Relaxed point defects in Hf3Ir (I-42m)

Each is one defect in a periodic cell, named by the atoms that it adds and removes. Nearby atoms may have rearranged, and its site needn't be the most stable one. Unless it was free, the lattice is the bulk crystal's, which may come from another functional.

One interstitial Si atom (Hf48Ir16Si, net moment 1.6 μB), relaxed in r2SCAN with the lattice free:
65
Lattice="-0.0408 0.0198 11.3165 0.1051 -10.6412 5.6397 10.836 -0.1147 5.6202" pbc="T T T"
Ir 0.075 -3.056 2.85
Hf 3.183 -3.145 4.303
Hf 1.15 -0.941 4.32
Ir 2.292 -5.335 5.647
Ir 5.448 -2.342 5.631
Hf 0.07 -6.896 5.664
Hf 0.067 -3.716 5.656
Hf 7.101 -0.282 5.653
Hf 1.256 -9.619 6.978
Hf 7.708 -3.233 7.04
Hf 9.838 -1.098 6.988
Hf 3.404 -7.491 7.087
Hf 4.374 -4.337 7.103
Hf 2.274 -2.138 7.098
Hf 6.565 -6.389 7.257
Hf 1.572 -5.269 8.399
Ir 3.369 -10.55 8.492
Hf 9.316 -5.433 8.519
Ir 0.054 -3.04 8.489
Hf 5.455 -1.657 8.465
Ir 7.706 -0.119 8.499
Hf 4.211 -5.921 9.756
Hf 8.714 -2.272 9.839
Hf 2.147 -8.404 9.855
Ir 4.815 -8.355 9.885
Hf 7.65 -7.663 9.929
Hf 6.621 -4.389 9.855
Hf 3.135 -3.05 9.956
Hf 1.039 -0.949 9.989
Hf 3.845 -0.07 11.233
Hf 7.06 -0.133 11.167
Hf 4.024 -10.636 11.294
Ir 8.659 -5.41 11.322
Ir 2.193 -5.276 11.346
Ir 5.423 -2.301 11.316
Hf 0.033 -3.68 11.368
Si 5.964 -8.608 11.878
Hf 1.219 -9.566 12.609
Hf 3.386 -7.457 12.64
Hf 9.858 -1.098 12.617
Hf 7.746 -3.196 12.68
Hf 8.651 -8.528 12.75
Hf 4.308 -4.33 12.803
Hf 2.258 -2.096 12.82
Hf 6.581 -6.229 12.92
Ir 3.267 -10.641 14.135
Ir 10.852 -7.636 14.077
Hf 9.308 -5.376 14.15
Hf 1.601 -5.317 14.136
Hf 5.436 -1.724 14.148
Ir 0.07 -7.543 14.169
Ir 7.81 -0.187 14.158
Hf 5.435 -9.152 14.323
Hf 4.362 -6.248 15.439
Hf 2.309 -8.418 15.502
Hf 6.59 -4.411 15.491
Hf 8.699 -2.308 15.536
Hf 9.899 -9.726 15.618
Hf 7.765 -7.561 15.613
Ir 5.509 -8.337 16.879
Hf 10.841 -6.953 16.95
Ir 8.641 -5.387 17.026
Hf 8.753 -8.554 18.429
Hf 5.835 -9.433 19.199
Hf 9.861 -9.674 21.369
